Relaxed structures from a DFT study of these cases:
- the reaction NH2* + BuPO3H2 → O2P(OH)Bu* + NH3 (BuPO3H2 = butylphosphonic acid) on AlN(0001), with NH2 on three in four of the top Al atoms and NH3 on the rest
- the reaction BuPO3H2 → PC4H10O3* + H* (BuPO3H2 = butylphosphonic acid) on AlN(0001), with NH2 on three in four of the top Al atoms and NH3 on the rest
- butylphosphonic acid adsorbed on AlN(0001), with NH2 on three in four of the top Al atoms and NH3 on the rest

They can include metastable forms and reference structures, such as a clean host or a free molecule. Learned potentials proposed many of the starting structures, and made any amorphous part.

A slab (Al48H36N60), relaxed in r2SCAN+rVV10 with the first 57 atoms held:
144
Lattice="10.7517 0 0 -5.3759 9.3113 0 0 0 35" pbc="T T F"
H 1.787 0.009 6
H -0.886 1.552 6
H 1.786 3.095 6
H 7.163 3.113 6
H 4.49 4.656 6
H 1.787 6.216 6
H 7.163 6.199 6
H -0.885 7.759 6
H 1.787 9.303 6
N 7.169 0.002 7.022
N 4.48 1.552 7.023
N 9.854 1.552 7.022
N 1.793 3.106 7.022
N 7.169 3.103 7.022
N -0.896 4.656 7.023
N 4.478 4.656 7.022
N -3.583 6.209 7.023
N 1.793 6.206 7.022
N -0.897 7.76 7.023
N 4.48 7.759 7.023
N -3.583 9.31 7.023
Al 3.621 0.063 7.587
Al 0.896 1.552 7.617
Al 6.199 1.552 7.587
Al 3.62 3.041 7.587
Al -1.755 3.167 7.587
Al 0.823 4.656 7.587
Al 6.272 4.656 7.617
Al -1.755 6.144 7.587
Al 3.62 6.271 7.587
Al 0.896 7.76 7.617
Al 6.199 7.759 7.587
Al 3.621 9.248 7.587
N 3.584 0 9.482
N 8.96 0 9.482
N 0.896 1.552 9.482
N 6.272 1.552 9.482
N -1.792 3.104 9.482
N 3.584 3.104 9.482
N 0.896 4.656 9.482
N 6.272 4.656 9.482
N -1.792 6.207 9.482
N 3.584 6.207 9.482
N -4.48 7.759 9.482
N 0.896 7.759 9.482
Al 1.792 0 10.07
Al 7.168 0 10.07
Al -0.896 1.552 10.07
Al 4.48 1.552 10.07
Al 1.792 3.104 10.07
Al 7.168 3.104 10.07
Al -0.896 4.656 10.07
Al 4.48 4.656 10.07
Al -3.584 6.207 10.07
Al 1.792 6.207 10.07
Al -0.896 7.759 10.07
Al 4.48 7.759 10.07
N 1.791 0.007 11.946
N 7.162 6.203 11.946
N -0.889 7.757 11.946
N -0.892 1.549 11.952
N 4.48 1.554 11.958
N 1.787 3.103 11.951
N 7.169 3.108 11.952
N -0.894 4.654 11.958
N 4.483 4.651 11.952
N 1.794 6.212 11.951
N 4.478 7.759 11.958
N 1.788 9.31 11.952
Al 8.953 0.003 12.567
Al 0.895 1.554 12.582
Al 6.278 1.556 12.567
Al 3.576 3.107 12.567
Al 8.96 3.097 12.567
Al 0.903 4.661 12.567
Al 6.271 4.654 12.582
Al -1.798 6.212 12.553
Al 3.586 6.199 12.567
Al -4.473 7.763 12.553
Al 0.898 7.759 12.582
Al -1.792 9.304 12.553
N -1.805 6.212 14.427
N -4.47 7.768 14.427
N -1.789 9.298 14.427
N 0.896 1.554 14.461
N 6.275 1.564 14.451
N -1.783 3.096 14.451
N 3.564 3.099 14.452
N 0.902 4.675 14.452
N 6.271 4.654 14.461
N 3.598 6.193 14.452
N 0.898 7.759 14.461
N 3.572 9.308 14.451
Al 4.474 1.544 14.97
Al -0.9 4.665 14.97
Al 4.49 7.758 14.969
Al 1.801 0.004 15.063
Al 7.155 0.005 15.089
Al 9.858 1.538 15.089
Al 1.768 3.11 15.085
Al 7.179 3.113 15.089
Al 4.486 4.631 15.085
Al 1.81 6.225 15.085
Al 7.159 6.213 15.063
Al -0.897 7.749 15.063
N 1.877 0.101 16.924
N 7.004 0.057 16.932
N 9.889 1.383 16.932
N 4.421 1.466 16.901
N 1.579 3.165 16.927
N 7.297 3.217 16.932
N 4.532 4.44 16.927
N -0.942 4.75 16.901
N 7.036 6.231 16.924
N 1.951 6.362 16.928
N -0.851 7.635 16.924
N 4.584 7.751 16.9
H 1.026 0.566 17.239
H 5.209 0.883 17.211
H 3.517 1.023 17.174
H -1.841 4.36 17.21
H 7.061 5.262 17.241
H -0.873 5.755 17.173
H 5.419 7.188 17.172
H -0.024 8.141 17.24
H 4.696 8.725 17.211
H 4.516 2.416 17.27
H -0.168 4.193 17.271
H 3.713 7.359 17.269
H 7.175 0.922 17.422
H 9.054 1.099 17.423
H 7.959 2.637 17.424
H 1.785 4.036 17.397
H 3.674 4.184 17.394
H 2.598 5.747 17.4
H -2.934 6.662 17.402
H -1.615 8.099 17.401
H -3.52 8.519 17.401
H -0.356 2.077 17.466
H 1.888 2.396 17.507
H 6.442 3.311 17.465
H 5.043 5.093 17.506
H 1.129 6.483 17.504
H 1.977 8.582 17.467

A slab (Al48C4H47N60O3P), relaxed in r2SCAN+rVV10 with the first 57 atoms held:
163
Lattice="10.7517 0 0 -5.3759 9.3113 0 0 0 35" pbc="T T F"
H 1.787 0.009 6
H -0.886 1.552 6
H 1.786 3.095 6
H 7.163 3.113 6
H 4.49 4.656 6
H 1.787 6.216 6
H 7.163 6.199 6
H -0.885 7.759 6
H 1.787 9.303 6
N 7.169 0.002 7.022
N 4.48 1.552 7.023
N 9.854 1.552 7.022
N 1.793 3.106 7.022
N 7.169 3.103 7.022
N -0.896 4.656 7.023
N 4.478 4.656 7.022
N -3.583 6.209 7.023
N 1.793 6.206 7.022
N -0.897 7.76 7.023
N 4.48 7.759 7.023
N -3.583 9.31 7.023
Al 3.621 0.063 7.587
Al 0.896 1.552 7.617
Al 6.199 1.552 7.587
Al 3.62 3.04 7.587
Al -1.755 3.167 7.587
Al 0.823 4.656 7.587
Al 6.272 4.656 7.617
Al -1.755 6.144 7.587
Al 3.62 6.271 7.587
Al 0.896 7.76 7.617
Al 6.199 7.759 7.587
Al 3.621 9.248 7.587
N 3.584 0 9.482
N 8.96 0 9.482
N 0.896 1.552 9.482
N 6.272 1.552 9.482
N -1.792 3.104 9.482
N 3.584 3.104 9.482
N 0.896 4.656 9.482
N 6.272 4.656 9.482
N -1.792 6.208 9.482
N 3.584 6.208 9.482
N -4.48 7.759 9.482
N 0.896 7.759 9.482
Al 1.792 0 10.07
Al 7.168 0 10.07
Al -0.896 1.552 10.07
Al 4.48 1.552 10.07
Al 1.792 3.104 10.07
Al 7.168 3.104 10.07
Al -0.896 4.656 10.07
Al 4.48 4.656 10.07
Al -3.584 6.208 10.07
Al 1.792 6.208 10.07
Al -0.896 7.759 10.07
Al 4.48 7.759 10.07
N 1.79 0.004 11.944
N 7.165 6.203 11.947
N -0.89 7.757 11.949
N 1.789 9.306 11.949
N -0.891 1.555 11.95
N 4.48 1.552 11.955
N 1.791 3.104 11.95
N 7.166 3.108 11.951
N -0.894 4.657 11.959
N 4.483 4.654 11.952
N 1.791 6.209 11.954
N 4.478 7.758 11.955
Al 8.957 0.004 12.554
Al 0.9 1.555 12.575
Al 6.277 1.551 12.561
Al 3.581 3.106 12.569
Al 8.957 3.104 12.563
Al 0.902 4.656 12.574
Al 6.27 4.656 12.582
Al -1.797 6.212 12.564
Al 3.581 6.201 12.568
Al -4.475 7.76 12.555
Al 0.897 7.756 12.585
Al -1.795 9.306 12.555
N 8.96 0.007 14.432
N 6.277 1.551 14.442
N 8.957 3.105 14.449
N -1.803 6.213 14.444
N -4.476 7.761 14.431
N -1.798 9.304 14.431
N 0.903 1.555 14.45
N 3.58 3.099 14.451
N 0.901 4.659 14.463
N 6.271 4.655 14.462
N 3.588 6.202 14.453
N 0.897 7.757 14.466
Al -0.885 1.546 15.048
Al 4.479 1.543 14.978
Al -0.893 4.659 14.998
Al 4.481 7.765 14.97
Al 1.787 0.004 15.063
Al 1.788 3.108 15.103
Al 7.167 3.105 15.07
Al 4.482 4.646 15.088
Al 1.799 6.213 15.102
Al 7.154 6.209 15.074
Al -0.896 7.761 15.064
Al 1.795 9.31 15.077
N 1.825 0.04 16.922
N 7.114 0.012 16.935
N 4.464 1.433 16.918
N -0.909 1.599 16.925
N 1.8 3.108 16.932
N 4.478 4.471 16.926
N -1.047 4.822 16.912
N 7.007 6.239 16.93
N 1.89 6.308 16.948
N -0.901 7.683 16.922
N 4.484 7.791 16.908
N 7.115 3.066 16.963
H 9.05 2.202 17.143
H -0.984 5.85 17.117
H 3.601 0.937 17.203
H 5.297 0.899 17.218
H 6.955 2.098 17.24
H -0.097 2.179 17.166
H 6.213 3.517 17.175
H 3.589 4.082 17.242
H -2 4.544 17.152
H 3.624 7.332 17.243
H 5.334 7.286 17.219
H 4.507 8.759 17.239
H 1.082 0.587 17.34
H 4.486 2.365 17.335
H 1.805 8.363 17.273
H 7.88 0.481 17.405
H 6.776 5.359 17.372
H 2.415 5.565 17.389
H -1.689 8.146 17.361
H -0.09 8.109 17.355
H -3.643 8.437 17.352
H 2.001 2.288 17.483
H 1.035 6.41 17.481
H -2.955 6.591 17.458
H 1.39 3.783 17.558
H -0.464 4.334 17.604
H 4.754 5.203 17.565
H 7.79 3.369 18.484
H 9.691 1.237 18.687
O -0.103 3.651 19.293
O 8.086 3.543 19.446
O 9.47 1.403 19.646
P -1.271 2.97 19.914
C -1.338 3.106 21.693
H -0.585 5.122 21.746
H -2.335 5.015 21.768
H 8.559 2.523 22.048
H -0.432 2.627 22.076
C -1.424 4.557 22.164
C -1.412 4.675 23.684
H -2.418 6.592 23.8
H -0.66 6.706 23.771
H -2.247 4.099 24.097
H -0.499 4.212 24.073
C -1.499 6.121 24.153
H -1.485 6.19 25.242

A slab (Al48C4H47N60O3P), relaxed in r2SCAN+rVV10 with the first 57 atoms held:
163
Lattice="10.7517 0 0 -5.3759 9.3113 0 0 0 35" pbc="T T F"
H 1.787 0.009 6
H -0.886 1.552 6
H 1.786 3.095 6
H 7.163 3.113 6
H 4.49 4.656 6
H 1.787 6.216 6
H 7.163 6.199 6
H -0.885 7.759 6
H 1.787 9.303 6
N 7.169 0.002 7.022
N 4.48 1.552 7.023
N 9.854 1.552 7.022
N 1.793 3.106 7.022
N 7.169 3.103 7.022
N -0.896 4.656 7.023
N 4.478 4.656 7.022
N -3.583 6.209 7.023
N 1.793 6.206 7.022
N -0.897 7.76 7.023
N 4.48 7.759 7.023
N -3.583 9.31 7.023
Al 3.621 0.063 7.587
Al 0.896 1.552 7.617
Al 6.199 1.552 7.587
Al 3.62 3.04 7.587
Al -1.755 3.167 7.587
Al 0.823 4.656 7.587
Al 6.272 4.656 7.617
Al -1.755 6.144 7.587
Al 3.62 6.271 7.587
Al 0.896 7.76 7.617
Al 6.199 7.759 7.587
Al 3.621 9.248 7.587
N 3.584 0 9.482
N 8.96 0 9.482
N 0.896 1.552 9.482
N 6.272 1.552 9.482
N -1.792 3.104 9.482
N 3.584 3.104 9.482
N 0.896 4.656 9.482
N 6.272 4.656 9.482
N -1.792 6.208 9.482
N 3.584 6.208 9.482
N -4.48 7.759 9.482
N 0.896 7.759 9.482
Al 1.792 0 10.07
Al 7.168 0 10.07
Al -0.896 1.552 10.07
Al 4.48 1.552 10.07
Al 1.792 3.104 10.07
Al 7.168 3.104 10.07
Al -0.896 4.656 10.07
Al 4.48 4.656 10.07
Al -3.584 6.208 10.07
Al 1.792 6.208 10.07
Al -0.896 7.759 10.07
Al 4.48 7.759 10.07
N 1.786 0.005 11.946
N 7.165 6.204 11.944
N -0.889 7.758 11.948
N -0.891 1.556 11.951
N 4.479 1.552 11.953
N 1.79 3.101 11.951
N 7.166 3.106 11.954
N -0.893 4.656 11.959
N 4.482 4.655 11.951
N 1.792 6.209 11.953
N 4.478 7.76 11.956
N 1.791 9.306 11.951
Al -1.798 9.305 12.549
Al 8.961 0.008 12.564
Al 6.272 1.546 12.556
Al 0.897 1.556 12.589
Al -1.789 3.103 12.563
Al 3.578 3.106 12.567
Al 0.905 4.655 12.577
Al 6.269 4.66 12.57
Al -1.796 6.212 12.559
Al 3.582 6.204 12.569
Al -4.476 7.759 12.558
Al 0.9 7.755 12.582
N 8.965 0.015 14.444
N 6.27 1.547 14.443
N 3.582 3.099 14.448
N 6.272 4.653 14.45
N -1.801 6.216 14.434
N -4.474 7.752 14.434
N -1.802 9.304 14.421
N 0.897 1.556 14.467
N 8.953 3.108 14.454
N 0.904 4.658 14.463
N 3.592 6.205 14.454
N 0.903 7.757 14.463
Al 4.467 1.538 14.976
Al 7.166 3.104 15.007
Al -0.895 4.664 15
Al -0.894 7.763 15.047
Al 4.486 7.768 14.983
Al -0.889 1.56 15.103
Al 1.79 3.11 15.119
Al 4.482 4.649 15.074
Al 1.803 6.212 15.106
Al 7.165 6.2 15.079
Al -3.591 9.309 15.064
Al 1.801 9.305 15.073
N 7.138 0.032 16.937
N 4.415 1.382 16.919
N 6.95 2.967 16.923
N 1.906 3.08 16.947
N 4.526 4.452 16.915
N -0.901 4.852 16.892
N 7.072 6.192 16.931
N 1.928 6.304 16.95
N -0.873 7.689 16.896
N 4.508 7.801 16.92
N -3.523 9.31 16.924
N -0.842 1.532 16.952
H 6.028 3.448 17.092
H -0.858 5.889 17.059
H 3.548 0.849 17.152
H 5.236 0.853 17.244
H 6.822 1.98 17.167
H 3.634 4.043 17.217
H 5.351 7.301 17.243
H 4.544 8.786 17.233
H 1.063 0.485 17.337
H -0.049 2.075 17.292
H 3.646 7.349 17.263
H -3.58 8.373 17.314
H 1.781 8.384 17.283
H 7.958 0.437 17.375
H 2.054 2.18 17.384
H 4.376 2.282 17.394
H -0.147 4.436 17.444
H -1.712 4.541 17.44
H 6.763 5.361 17.415
H 2.421 5.534 17.382
H -1.665 8.094 17.378
H -0.068 8.099 17.351
H 9.146 1.881 17.52
H 4.753 5.208 17.547
H 1.085 6.42 17.498
H -2.863 6.489 17.45
H 7.59 3.331 17.663
H 1.437 3.629 17.657
O 8.375 3.88 19.026
O 0.194 3.836 19.276
H -0.291 6.456 19.427
H -1.69 8.565 19.664
H 0.045 8.912 19.721
P -1.161 3.667 19.902
C -0.771 8.399 20.236
C -0.487 6.912 20.401
O 9.478 2.151 20.475
H -2.535 6.25 20.455
H -0.39 1.779 20.551
H 0.429 6.772 20.986
C -1.638 6.175 21.08
H -0.903 8.885 21.206
C -1.362 4.698 21.375
H -2.195 4.268 21.939
H -0.463 4.587 21.99
H -1.874 6.681 22.023

A slab (Al48C4H47N60O3P), relaxed in r2SCAN+rVV10 with the first 57 atoms held:
163
Lattice="10.7517 0 0 -5.3759 9.3113 0 0 0 35" pbc="T T F"
H 1.787 0.009 6
H -0.886 1.552 6
H 1.786 3.095 6
H 7.163 3.113 6
H 4.49 4.656 6
H 1.787 6.216 6
H 7.163 6.199 6
H -0.885 7.759 6
H 1.787 9.303 6
N 7.169 0.002 7.022
N 4.48 1.552 7.023
N 9.854 1.552 7.022
N 1.793 3.106 7.022
N 7.169 3.103 7.022
N -0.896 4.656 7.023
N 4.478 4.656 7.022
N -3.583 6.209 7.023
N 1.793 6.206 7.022
N -0.897 7.76 7.023
N 4.48 7.759 7.023
N -3.583 9.31 7.023
Al 3.621 0.063 7.587
Al 0.896 1.552 7.617
Al 6.199 1.552 7.587
Al 3.62 3.04 7.587
Al -1.755 3.167 7.587
Al 0.823 4.656 7.587
Al 6.272 4.656 7.617
Al -1.755 6.144 7.587
Al 3.62 6.271 7.587
Al 0.896 7.76 7.617
Al 6.199 7.759 7.587
Al 3.621 9.248 7.587
N 3.584 0 9.482
N 8.96 0 9.482
N 0.896 1.552 9.482
N 6.272 1.552 9.482
N -1.792 3.104 9.482
N 3.584 3.104 9.482
N 0.896 4.656 9.482
N 6.272 4.656 9.482
N -1.792 6.208 9.482
N 3.584 6.208 9.482
N -4.48 7.759 9.482
N 0.896 7.759 9.482
Al 1.792 0 10.07
Al 7.168 0 10.07
Al -0.896 1.552 10.07
Al 4.48 1.552 10.07
Al 1.792 3.104 10.07
Al 7.168 3.104 10.07
Al -0.896 4.656 10.07
Al 4.48 4.656 10.07
Al -3.584 6.208 10.07
Al 1.792 6.208 10.07
Al -0.896 7.759 10.07
Al 4.48 7.759 10.07
N -0.895 1.55 11.95
N 1.789 3.103 11.945
N 4.486 4.652 11.947
N 1.791 6.216 11.947
N 7.165 6.202 11.949
N 1.792 0.002 11.951
N 4.482 1.553 11.958
N 7.168 3.107 11.954
N -0.897 4.656 11.954
N -0.888 7.761 11.951
N 4.477 7.757 11.955
N 1.786 9.31 11.954
Al 8.952 0.001 12.564
Al 0.894 1.556 12.565
Al 6.278 1.556 12.578
Al 3.58 3.108 12.565
Al 8.959 3.101 12.568
Al 0.902 4.662 12.558
Al 6.271 4.653 12.585
Al -1.793 6.214 12.559
Al 3.581 6.195 12.562
Al 0.899 7.76 12.594
Al 6.272 7.754 12.551
Al -1.787 9.309 12.558
N 0.897 1.544 14.439
N 3.568 3.103 14.442
N 0.903 4.669 14.43
N -1.793 6.219 14.436
N 3.588 6.187 14.437
N -4.48 7.759 14.436
N -1.796 9.309 14.449
N 3.576 9.304 14.445
N 6.273 1.563 14.465
N -1.778 3.099 14.453
N 6.274 4.656 14.463
N 0.897 7.76 14.478
Al 1.794 0.001 14.989
Al 4.467 1.558 15.004
Al -0.886 4.667 14.983
Al 4.47 7.743 14.971
Al 7.161 0.006 15.102
Al 9.861 1.539 15.064
Al 1.772 3.11 15.067
Al 7.182 3.117 15.102
Al 4.481 4.634 15.094
Al -3.58 6.202 15.064
Al 1.804 6.206 15.089
Al -0.895 7.758 15.092
N 7.083 0.031 16.946
N 9.925 1.326 16.906
N 4.57 1.62 16.917
N 1.546 3.074 16.878
N 7.372 3.21 16.937
N 4.592 4.492 16.915
N -0.853 4.735 16.912
N -3.618 6.268 16.929
N 1.917 6.311 16.932
N 4.436 7.632 16.91
N -0.855 7.709 16.947
N -3.772 9.191 16.917
H 0.661 0.322 17.069
H 4.798 2.616 17.105
H 3.537 7.153 17.147
H 5.365 1.034 17.194
H -0.034 4.179 17.215
H -0.78 5.721 17.216
H -3.853 8.203 17.185
H 9.068 1.002 17.336
H -1.729 4.328 17.261
H 7.094 5.31 17.27
H -2.75 6.607 17.332
H 5.239 7.088 17.252
H -0.039 8.235 17.259
H 4.445 8.552 17.345
H 1.627 2.192 17.364
H 8.056 2.619 17.386
H 5.241 5.082 17.416
H 1.08 6.588 17.43
H 7.208 0.865 17.498
H -0.421 2.063 17.469
H 6.571 3.308 17.546
H 2.025 3.694 17.521
H 2.338 5.564 17.469
H -1.609 8.1 17.498
H 1.957 8.526 17.489
H 2.197 0.333 17.635
H 3.811 1.413 17.592
H 3.874 4.251 17.594
O 2.831 1.181 19.015
O 2.975 3.753 19.315
H 0.141 1.414 19.617
H 8.352 1.315 19.732
H 0.101 3.171 19.656
H 8.282 3.083 19.763
P 2.891 2.387 19.928
C 0.153 2.277 20.292
C 8.377 2.19 20.389
O 4.189 2.163 20.877
H 7.496 2.137 21.031
C 1.477 2.282 21.054
H 4.558 3.023 21.103
C -1.078 2.224 21.19
H 1.58 1.37 21.649
H 1.524 3.133 21.741
H 9.735 1.341 21.834
H -1.079 3.092 21.857

A slab (Al48C4H47N60O3P), relaxed in r2SCAN+rVV10 with the first 57 atoms held:
163
Lattice="10.7517 0 0 -5.3759 9.3113 0 0 0 35" pbc="T T F"
H 1.787 0.009 6
H -0.886 1.552 6
H 1.786 3.095 6
H 7.163 3.113 6
H 4.49 4.656 6
H 1.787 6.216 6
H 7.163 6.199 6
H -0.885 7.759 6
H 1.787 9.303 6
N 7.169 0.002 7.022
N 4.48 1.552 7.023
N 9.854 1.552 7.022
N 1.793 3.106 7.022
N 7.169 3.103 7.022
N -0.896 4.656 7.023
N 4.478 4.656 7.022
N -3.583 6.209 7.023
N 1.793 6.206 7.022
N -0.897 7.76 7.023
N 4.48 7.759 7.023
N -3.583 9.31 7.023
Al 3.621 0.063 7.587
Al 0.896 1.552 7.617
Al 6.199 1.552 7.587
Al 3.62 3.04 7.587
Al -1.755 3.167 7.587
Al 0.823 4.656 7.587
Al 6.272 4.656 7.617
Al -1.755 6.144 7.587
Al 3.62 6.271 7.587
Al 0.896 7.76 7.617
Al 6.199 7.759 7.587
Al 3.621 9.248 7.587
N 3.584 0 9.482
N 8.96 0 9.482
N 0.896 1.552 9.482
N 6.272 1.552 9.482
N -1.792 3.104 9.482
N 3.584 3.104 9.482
N 0.896 4.656 9.482
N 6.272 4.656 9.482
N -1.792 6.208 9.482
N 3.584 6.208 9.482
N -4.48 7.759 9.482
N 0.896 7.759 9.482
Al 1.792 0 10.07
Al 7.168 0 10.07
Al -0.896 1.552 10.07
Al 4.48 1.552 10.07
Al 1.792 3.104 10.07
Al 7.168 3.104 10.07
Al -0.896 4.656 10.07
Al 4.48 4.656 10.07
Al -3.584 6.208 10.07
Al 1.792 6.208 10.07
Al -0.896 7.759 10.07
Al 4.48 7.759 10.07
N 1.791 0.008 11.947
N -0.891 1.555 11.949
N 1.793 6.208 11.949
N 7.165 6.2 11.948
N -0.893 7.761 11.944
N 4.478 1.555 11.957
N 1.792 3.104 11.954
N 7.162 3.107 11.951
N -0.895 4.656 11.955
N 4.483 4.653 11.956
N 4.482 7.757 11.954
N 1.79 9.309 11.953
Al 8.965 0.003 12.55
Al 0.899 1.556 12.581
Al 6.27 1.556 12.561
Al 3.58 3.107 12.581
Al 8.954 3.103 12.561
Al 0.899 4.656 12.57
Al 6.27 4.655 12.59
Al -1.795 6.213 12.558
Al 3.584 6.201 12.568
Al -4.469 7.76 12.554
Al 0.892 7.752 12.566
Al -1.793 9.309 12.563
N 8.966 0.002 14.433
N 8.949 3.106 14.439
N -1.792 6.218 14.431
N -4.465 7.764 14.428
N 0.896 7.754 14.44
N -1.793 9.309 14.439
N 6.273 1.545 14.452
N 0.895 1.56 14.46
N 3.578 3.101 14.471
N 0.892 4.666 14.456
N 6.27 4.653 14.473
N 3.589 6.206 14.452
Al 4.482 1.539 15.021
Al -0.909 4.665 14.985
Al 4.499 7.76 14.975
Al 1.79 9.304 14.988
Al 1.795 0.01 15.063
Al -0.896 1.564 15.063
Al 1.777 3.112 15.101
Al 7.166 3.1 15.099
Al 4.48 4.651 15.099
Al -3.581 6.209 15.071
Al 1.793 6.217 15.081
Al -0.889 7.767 15.079
N 1.845 0.148 16.91
N 9.837 1.528 16.926
N 4.362 1.586 16.945
N 1.613 3.224 16.938
N 4.51 4.587 16.945
N -1.011 4.698 16.925
N 1.944 6.338 16.909
N 7.083 6.272 16.928
N -0.919 7.793 16.899
N 4.662 7.801 16.913
N 2.007 9.195 16.888
N 7.181 3.151 16.953
H 3.42 1.186 17.147
H 5.549 7.285 17.144
H 2.057 8.166 17.062
H 8.287 0.279 17.16
H -0.098 2.052 17.244
H 4.389 2.57 17.226
H -1.891 4.224 17.203
H 4.729 8.773 17.244
H 1.048 0.621 17.314
H 9.068 2.045 17.342
H 6.307 3.581 17.257
H 1.732 4.148 17.334
H -0.216 4.189 17.319
H -1.02 5.666 17.268
H 2.742 5.836 17.277
H -2.851 6.748 17.304
H -1.536 8.455 17.348
H 7.095 5.357 17.368
H 3.878 7.35 17.378
H 7.219 2.308 17.514
H 3.707 4.296 17.482
H 5.07 5.214 17.505
H -3.438 8.611 17.455
H 6.709 0.224 17.607
H 5 1.103 17.599
H 1.977 2.54 17.586
H -0.191 7.626 17.588
H 1.296 6.478 17.68
O 5.943 0.672 19.042
O 0.67 7.419 19.343
H 8.758 0.408 19.521
H 0.53 0.514 19.588
H 3.407 7.972 19.736
H 5.98 8.071 19.774
P 0.631 8.785 19.964
C 3.369 8.925 20.278
C -4.855 9.015 20.322
O -0.661 8.896 20.936
H -3.961 9.121 20.94
C 2.057 8.994 21.058
C 4.615 9.057 21.146
H -0.957 8.012 21.176
H 7.337 0.643 21.573
H 9.943 0.687 21.705
H 2.025 8.207 21.818
H 4.623 8.257 21.894

A slab (Al48C4H47N60O3P), relaxed in r2SCAN+rVV10 with the first 57 atoms held:
163
Lattice="10.7517 0 0 -5.3759 9.3113 0 0 0 35" pbc="T T F"
H 1.787 0.009 6
H -0.886 1.552 6
H 1.786 3.095 6
H 7.163 3.113 6
H 4.49 4.656 6
H 1.787 6.216 6
H 7.163 6.199 6
H -0.885 7.759 6
H 1.787 9.303 6
N 7.169 0.002 7.022
N 4.48 1.552 7.023
N 9.854 1.552 7.022
N 1.793 3.106 7.022
N 7.169 3.103 7.022
N -0.896 4.656 7.023
N 4.478 4.656 7.022
N -3.583 6.209 7.023
N 1.793 6.206 7.022
N -0.897 7.76 7.023
N 4.48 7.759 7.023
N -3.583 9.31 7.023
Al 3.621 0.063 7.587
Al 0.896 1.552 7.617
Al 6.199 1.552 7.587
Al 3.62 3.04 7.587
Al -1.755 3.167 7.587
Al 0.823 4.656 7.587
Al 6.272 4.656 7.617
Al -1.755 6.144 7.587
Al 3.62 6.271 7.587
Al 0.896 7.76 7.617
Al 6.199 7.759 7.587
Al 3.621 9.248 7.587
N 3.584 0 9.482
N 8.96 0 9.482
N 0.896 1.552 9.482
N 6.272 1.552 9.482
N -1.792 3.104 9.482
N 3.584 3.104 9.482
N 0.896 4.656 9.482
N 6.272 4.656 9.482
N -1.792 6.208 9.482
N 3.584 6.208 9.482
N -4.48 7.759 9.482
N 0.896 7.759 9.482
Al 1.792 0 10.07
Al 7.168 0 10.07
Al -0.896 1.552 10.07
Al 4.48 1.552 10.07
Al 1.792 3.104 10.07
Al 7.168 3.104 10.07
Al -0.896 4.656 10.07
Al 4.48 4.656 10.07
Al -3.584 6.208 10.07
Al 1.792 6.208 10.07
Al -0.896 7.759 10.07
Al 4.48 7.759 10.07
N 1.789 0.006 11.948
N -0.89 1.551 11.949
N 7.166 3.109 11.949
N 7.163 6.205 11.946
N -0.889 7.756 11.946
N 1.789 9.307 11.949
N 4.48 1.553 11.957
N 1.789 3.101 11.952
N -0.894 4.656 11.956
N 4.481 4.655 11.954
N 1.793 6.211 11.953
N 4.479 7.759 11.958
Al 8.956 0.005 12.564
Al 0.896 1.553 12.587
Al 6.278 1.551 12.558
Al 3.578 3.107 12.567
Al 8.961 3.097 12.556
Al 0.903 4.658 12.567
Al 6.27 4.659 12.577
Al -1.798 6.212 12.555
Al 3.584 6.204 12.572
Al -4.476 7.762 12.561
Al 0.897 7.758 12.585
Al -1.794 9.302 12.554
N 8.953 0.005 14.441
N 6.28 1.558 14.439
N -1.79 3.099 14.436
N -1.806 6.208 14.431
N -4.475 7.764 14.439
N -1.79 9.295 14.429
N 0.896 1.554 14.468
N 3.575 3.1 14.454
N 0.9 4.663 14.453
N 6.269 4.659 14.457
N 3.592 6.203 14.462
N 0.898 7.756 14.465
Al 4.481 1.539 14.963
Al 7.18 3.113 15.047
Al -0.902 4.657 14.966
Al 4.483 7.771 14.988
Al 1.798 0.003 15.071
Al 7.167 0.006 15.088
Al 9.85 1.545 15.096
Al 1.779 3.105 15.093
Al 4.483 4.643 15.079
Al 1.8 6.214 15.091
Al 7.159 6.209 15.073
Al -0.896 7.745 15.066
N 1.888 0.076 16.932
N 4.457 1.411 16.892
N -0.828 1.459 16.929
N 7.12 3.109 16.934
N 1.658 3.151 16.939
N 4.514 4.472 16.929
N -0.951 4.686 16.899
N 7.04 6.214 16.93
N 1.901 6.284 16.936
N -0.89 7.604 16.925
N 4.55 7.839 16.923
N 1.65 9.256 16.927
H 6.159 3.44 17.106
H 5.283 0.849 17.176
H 3.568 0.93 17.158
H 7.116 2.132 17.214
H -1.799 4.222 17.226
H -0.941 5.682 17.201
H 5.384 7.308 17.231
H 1.767 8.276 17.188
H 4.636 8.839 17.193
H 1.061 0.556 17.281
H -0.134 2.101 17.301
H 4.499 2.336 17.317
H 3.655 4.128 17.339
H -0.147 4.173 17.268
H 6.912 5.295 17.333
H 3.696 7.46 17.332
H -0.082 8.084 17.31
H 1.796 4.029 17.418
H 2.627 5.762 17.404
H -2.916 6.591 17.43
H -1.673 8.069 17.369
H -3.525 8.486 17.395
H 1.957 2.387 17.529
H 4.902 5.187 17.53
H 1.091 6.343 17.537
H 7.563 0.434 17.635
H 9.156 1.459 17.588
H 7.603 3.532 18.374
H 5.294 2.658 19.359
O 7.797 3.66 19.4
O 8.131 1.124 19.477
H 3.273 1.19 19.457
H 5.566 0.152 19.555
H -1.867 7.983 19.615
P 7.493 2.298 20.116
C 5.7 2.18 20.257
H -3.362 8.571 20.347
C 3.643 0.702 20.367
C 5.167 0.753 20.38
C -2.274 8.591 20.428
H 5.386 2.802 21.101
H 3.251 1.288 21.206
H 5.546 0.292 21.298
H -1.999 8.102 21.366
O 7.96 2.522 21.628
H 8.848 2.176 21.764
